Relaxed structures from a DFT study of these cases:
- a top Cu atom (originally bonded to 3 O) carrying 1 HCOO (the surface has 1 H on its O atoms) on bare CuO(111)
- the reaction Cu* + HCOOH(g) → Cu(HCOO)* + H* (on O) at a top Cu atom (originally bonded to 3 O) on bare CuO(111)

They can include metastable forms and reference structures, such as a clean host or a free molecule. Learned potentials proposed many of the starting structures, and made any amorphous part.

A slab (CCu64H2O66), relaxed in r2SCAN+rVV10 with the first 32 atoms held:
133
Lattice="11.4928 0 0 -4.6043 12.0532 0 0 0 27.5" pbc="T T F"
O -0.957 4.084 6
O 1.908 4.104 6.036
O 4.789 4.084 6
O 7.654 4.104 6.036
O -3.258 10.11 6.002
O -0.391 10.13 6.024
O 2.489 10.11 6.002
O 5.355 10.13 6.024
Cu 0.477 5.282 6.406
Cu 3.379 5.284 6.414
Cu 6.224 5.282 6.406
Cu 9.125 5.284 6.414
Cu -1.823 11.306 6.404
Cu 1.077 11.31 6.412
Cu 3.924 11.306 6.404
Cu 6.823 11.31 6.412
Cu 1.653 2.388 6.542
Cu 4.533 2.367 6.522
Cu 7.399 2.388 6.542
Cu 10.28 2.367 6.522
Cu -0.644 8.418 6.542
Cu 2.236 8.392 6.523
Cu 5.103 8.418 6.542
Cu 7.982 8.392 6.523
O 1.373 0.529 6.86
O 4.236 0.52 6.859
O 7.12 0.529 6.86
O 9.982 0.52 6.859
O 1.934 6.548 6.859
O 7.68 6.548 6.859
O -0.93 6.558 6.861
O 4.816 6.558 6.861
O 4.579 2.577 8.441
O 10.326 2.587 8.441
O 2.29 8.608 8.44
O 8.032 8.612 8.439
O 1.68 2.559 8.467
O 7.432 2.558 8.465
O -0.612 8.581 8.469
O 5.138 8.588 8.464
Cu 1.401 0.711 8.828
Cu 4.27 0.734 8.813
Cu 7.145 0.706 8.823
Cu 10.018 0.749 8.813
Cu -0.885 6.746 8.842
Cu 4.854 6.743 8.825
Cu 1.98 6.78 8.821
Cu 7.734 6.778 8.814
Cu 0.271 3.79 8.893
Cu 3.119 3.765 8.867
Cu 6.016 3.784 8.887
Cu 8.867 3.771 8.868
Cu -2.026 9.805 8.901
Cu 0.825 9.778 8.888
Cu 3.723 9.808 8.901
Cu 6.571 9.794 8.873
O 1.707 4.973 9.35
O 7.45 4.971 9.347
O 4.558 4.944 9.357
O -1.187 4.952 9.371
O -3.483 10.966 9.373
O -0.592 10.972 9.379
O 2.261 10.955 9.377
O 5.156 10.995 9.358
O 4.298 0.997 10.74
O 7.191 1.03 10.733
O 4.922 7.056 10.746
O 1.447 1.024 10.752
O 10.044 1.005 10.753
O 2.026 7.04 10.765
O 7.795 7.032 10.755
O -0.805 7.064 10.784
Cu -0.016 2.183 11.214
Cu 2.887 2.202 11.232
Cu 5.728 2.183 11.205
Cu 8.626 2.205 11.231
Cu 6.371 8.227 11.239
Cu 1.743 5.219 11.284
Cu 7.475 5.223 11.278
Cu -1.138 5.256 11.292
Cu 4.609 5.259 11.278
Cu -2.263 8.219 11.261
Cu 0.634 8.245 11.325
Cu 3.464 8.216 11.251
Cu -0.547 11.233 11.308
Cu 5.206 11.249 11.299
Cu -3.411 11.278 11.299
Cu 2.334 11.277 11.29
O 4.319 3.412 11.647
O 1.42 3.381 11.662
O 7.162 3.387 11.666
O 10.063 3.409 11.651
O 4.916 9.412 11.676
O 7.805 9.433 11.662
O -0.841 9.401 11.85
O 2.082 9.442 11.772
O 1.792 5.403 13.241
O 4.624 5.461 13.243
O 7.473 5.456 13.228
O 2.394 11.549 13.201
O -0.438 11.592 13.195
O -1.14 5.427 13.27
O -3.342 11.452 13.271
O 5.274 11.478 13.254
Cu 1.499 3.569 13.584
Cu 4.369 3.608 13.573
Cu 7.232 3.619 13.584
Cu 10.127 3.557 13.58
Cu 4.934 9.645 13.59
Cu 7.81 9.605 13.579
Cu -0.152 0.671 13.726
Cu 2.696 0.71 13.709
Cu 8.438 0.71 13.696
Cu 5.603 0.765 13.692
Cu 0.345 6.617 13.691
Cu 3.211 6.724 13.683
Cu 6.045 6.733 13.694
Cu 8.914 6.653 13.711
Cu 2.033 9.681 13.697
Cu -0.678 9.764 13.732
O 1.734 7.835 14.009
O 1.273 1.867 14.15
O 4.155 1.909 14.125
O 7.042 1.923 14.148
O 9.92 1.855 14.114
O 4.636 7.931 14.105
O 7.537 7.885 14.105
O -1.107 7.876 14.25
H -1.106 7.965 15.215
O -0.424 10.091 15.628
O 1.832 10.214 15.561
C 0.722 10.273 16.132
H 0.735 10.515 17.205

A slab (CCu64H2O66), relaxed in r2SCAN+rVV10 with the first 32 atoms held:
133
Lattice="11.4928 0 0 -4.6043 12.0532 0 0 0 27.5" pbc="T T F"
O -0.957 4.084 6
O 1.908 4.104 6.036
O 4.789 4.084 6
O 7.654 4.104 6.036
O -3.258 10.11 6.002
O -0.391 10.13 6.024
O 2.489 10.11 6.002
O 5.355 10.13 6.024
Cu 0.477 5.282 6.406
Cu 3.379 5.284 6.414
Cu 6.224 5.282 6.406
Cu 9.125 5.284 6.414
Cu -1.823 11.306 6.404
Cu 1.077 11.31 6.412
Cu 3.924 11.306 6.404
Cu 6.823 11.31 6.412
Cu 1.653 2.388 6.542
Cu 4.533 2.367 6.522
Cu 7.399 2.388 6.542
Cu 10.28 2.367 6.522
Cu -0.644 8.418 6.542
Cu 2.236 8.392 6.523
Cu 5.103 8.418 6.542
Cu 7.982 8.392 6.523
O 1.373 0.529 6.86
O 4.236 0.52 6.859
O 7.12 0.529 6.86
O 9.982 0.52 6.859
O 1.934 6.548 6.859
O 7.68 6.548 6.859
O -0.93 6.558 6.861
O 4.816 6.558 6.861
O 4.576 2.586 8.439
O 10.324 2.58 8.443
O 2.295 8.605 8.441
O 8.041 8.609 8.44
O 1.68 2.56 8.466
O 7.425 2.556 8.469
O -0.605 8.583 8.467
O 5.143 8.588 8.464
Cu 1.4 0.708 8.824
Cu 4.269 0.743 8.808
Cu 7.144 0.705 8.827
Cu 10.02 0.742 8.817
Cu -0.892 6.745 8.832
Cu 4.862 6.748 8.828
Cu 1.983 6.775 8.819
Cu 7.734 6.781 8.822
Cu 0.268 3.786 8.891
Cu 3.116 3.77 8.868
Cu 6.015 3.788 8.887
Cu 8.861 3.767 8.865
Cu -2.018 9.803 8.907
Cu 0.83 9.784 8.877
Cu 3.73 9.807 8.899
Cu 6.578 9.786 8.883
O 7.45 4.974 9.349
O -1.192 4.946 9.357
O 1.701 4.971 9.361
O 4.557 4.951 9.355
O -3.477 10.958 9.377
O -0.584 10.983 9.364
O 2.267 10.957 9.371
O 5.163 10.988 9.371
O 1.441 1.035 10.738
O 4.289 1.006 10.738
O 7.187 1.01 10.751
O 10.047 0.996 10.762
O 2.033 7.033 10.769
O 7.796 7.038 10.765
O -0.821 7.055 10.759
O 4.937 7.06 10.755
Cu -0.015 2.186 11.212
Cu 2.876 2.211 11.227
Cu 5.724 2.179 11.204
Cu 8.621 2.196 11.221
Cu 3.474 8.216 11.231
Cu -1.144 5.249 11.272
Cu 1.738 5.232 11.299
Cu 7.482 5.222 11.284
Cu 4.613 5.258 11.271
Cu -2.27 8.228 11.288
Cu 0.614 8.243 11.259
Cu 6.391 8.236 11.286
Cu -0.531 11.244 11.297
Cu 5.211 11.241 11.313
Cu -3.414 11.28 11.291
Cu 2.339 11.256 11.297
O 4.313 3.411 11.638
O 10.055 3.398 11.639
O 1.415 3.401 11.683
O 7.159 3.379 11.66
O 2.06 9.411 11.702
O 4.917 9.41 11.701
O -0.818 9.421 11.762
O 7.806 9.453 11.768
O -1.141 5.38 13.243
O 4.626 5.429 13.237
O 7.506 5.413 13.246
O -3.333 11.544 13.208
O -0.439 11.558 13.195
O 1.771 5.494 13.275
O 2.453 11.521 13.265
O 5.258 11.475 13.287
Cu 10.091 3.531 13.564
Cu 1.508 3.631 13.598
Cu 4.383 3.579 13.565
Cu 7.265 3.581 13.587
Cu 4.93 9.621 13.615
Cu -0.138 0.695 13.713
Cu 2.714 0.737 13.678
Cu 5.598 0.72 13.718
Cu 8.457 0.685 13.718
Cu 0.274 6.65 13.676
Cu -2.543 6.667 13.663
Cu 3.25 6.687 13.736
Cu 6.068 6.688 13.677
Cu -3.583 9.653 13.697
Cu -0.855 9.696 13.679
Cu 2.114 9.733 13.663
O -1.105 7.839 14.005
O 7.525 7.833 13.97
O 9.898 1.826 14.133
O 1.279 1.918 14.113
O 7.083 1.865 14.147
O 4.657 7.894 14.133
O 4.179 1.896 14.152
O 1.781 7.946 14.313
H 1.714 7.972 15.278
O -1.062 10.165 15.545
O -3.321 10.039 15.576
C -2.193 10.205 16.097
H -2.189 10.426 17.175

A slab (CCu64H2O66), relaxed in r2SCAN+rVV10 with the first 32 atoms held:
133
Lattice="11.4928 0 0 -4.6043 12.0532 0 0 0 27.5" pbc="T T F"
O -0.957 4.084 6
O 1.908 4.104 6.036
O 4.789 4.084 6
O 7.654 4.104 6.036
O -3.258 10.11 6.002
O -0.391 10.13 6.024
O 2.489 10.11 6.002
O 5.355 10.13 6.024
Cu 0.477 5.282 6.406
Cu 3.379 5.284 6.414
Cu 6.224 5.282 6.406
Cu 9.125 5.284 6.414
Cu -1.823 11.306 6.404
Cu 1.077 11.31 6.412
Cu 3.924 11.306 6.404
Cu 6.823 11.31 6.412
Cu 1.653 2.388 6.542
Cu 4.533 2.367 6.522
Cu 7.399 2.388 6.542
Cu 10.28 2.367 6.522
Cu -0.644 8.418 6.542
Cu 2.236 8.392 6.523
Cu 5.103 8.418 6.542
Cu 7.982 8.392 6.523
O 1.373 0.529 6.86
O 4.236 0.52 6.859
O 7.12 0.529 6.86
O 9.982 0.52 6.859
O 1.934 6.548 6.859
O 7.68 6.548 6.859
O -0.93 6.558 6.861
O 4.816 6.558 6.861
O 4.584 2.581 8.436
O 10.326 2.584 8.441
O 2.29 8.609 8.44
O 8.04 8.605 8.441
O 1.683 2.556 8.466
O 7.432 2.563 8.466
O -0.605 8.586 8.466
O 5.138 8.579 8.468
Cu 1.406 0.705 8.827
Cu 4.277 0.742 8.809
Cu 7.153 0.717 8.825
Cu 10.025 0.746 8.814
Cu -0.894 6.747 8.832
Cu 4.857 6.733 8.836
Cu 1.979 6.775 8.816
Cu 7.734 6.778 8.824
Cu 0.272 3.786 8.891
Cu 3.12 3.763 8.87
Cu 6.018 3.786 8.894
Cu 8.867 3.771 8.869
Cu -2.019 9.802 8.907
Cu 0.829 9.791 8.875
Cu 3.728 9.809 8.892
Cu 6.574 9.783 8.877
O -1.186 4.949 9.363
O 4.558 4.935 9.37
O 1.706 4.968 9.355
O 7.453 4.973 9.356
O -3.481 10.953 9.375
O -0.586 10.985 9.37
O 2.269 10.97 9.361
O 5.161 10.991 9.358
O 1.462 1.026 10.742
O 4.314 1.011 10.739
O 7.202 1.03 10.75
O 10.062 1.002 10.755
O 2.018 7.032 10.757
O 4.927 7.035 10.762
O 7.791 7.036 10.773
O -0.832 7.066 10.758
Cu 0.003 2.184 11.213
Cu 2.903 2.219 11.218
Cu 5.739 2.202 11.206
Cu 8.644 2.205 11.235
Cu 3.467 8.2 11.217
Cu 1.748 5.223 11.292
Cu 4.616 5.222 11.303
Cu 7.493 5.218 11.292
Cu -1.132 5.261 11.28
Cu -2.278 8.234 11.289
Cu 0.604 8.241 11.264
Cu 6.372 8.228 11.264
Cu 5.212 11.245 11.297
Cu -3.421 11.269 11.286
Cu -0.537 11.257 11.302
Cu 2.337 11.279 11.279
O 10.082 3.412 11.649
O 2.058 9.433 11.648
O 1.433 3.388 11.677
O 4.33 3.378 11.706
O 7.189 3.384 11.674
O 4.899 9.408 11.678
O -0.826 9.436 11.773
O 7.782 9.434 11.779
O -3.353 11.515 13.205
O 2.404 11.451 13.249
O -0.466 11.602 13.21
O -1.117 5.423 13.263
O 7.495 5.431 13.267
O 1.793 5.459 13.254
O 4.675 5.512 13.262
O 5.285 11.478 13.256
Cu 1.544 3.615 13.594
Cu 7.213 3.582 13.614
Cu 10.124 3.562 13.573
Cu 2.065 9.605 13.567
Cu 4.98 9.642 13.59
Cu -0.148 0.703 13.712
Cu 2.673 0.701 13.69
Cu 5.627 0.674 13.728
Cu 8.449 0.675 13.714
Cu 4.447 3.726 13.736
Cu -2.528 6.656 13.674
Cu 0.335 6.696 13.67
Cu 3.227 6.748 13.707
Cu 6.096 6.72 13.692
Cu -3.629 9.635 13.7
Cu -0.898 9.713 13.684
O -1.116 7.843 13.972
O 1.299 1.9 14.143
O 9.908 1.858 14.113
O 7.563 7.796 14.073
O 1.773 7.897 14.086
O 4.714 7.918 14.1
O 7.036 1.852 14.169
O 4.189 1.939 14.367
H 4.179 1.929 15.333
O -1.164 10.213 15.534
O -3.421 10.056 15.582
C -2.292 10.236 16.095
H -2.283 10.454 17.174
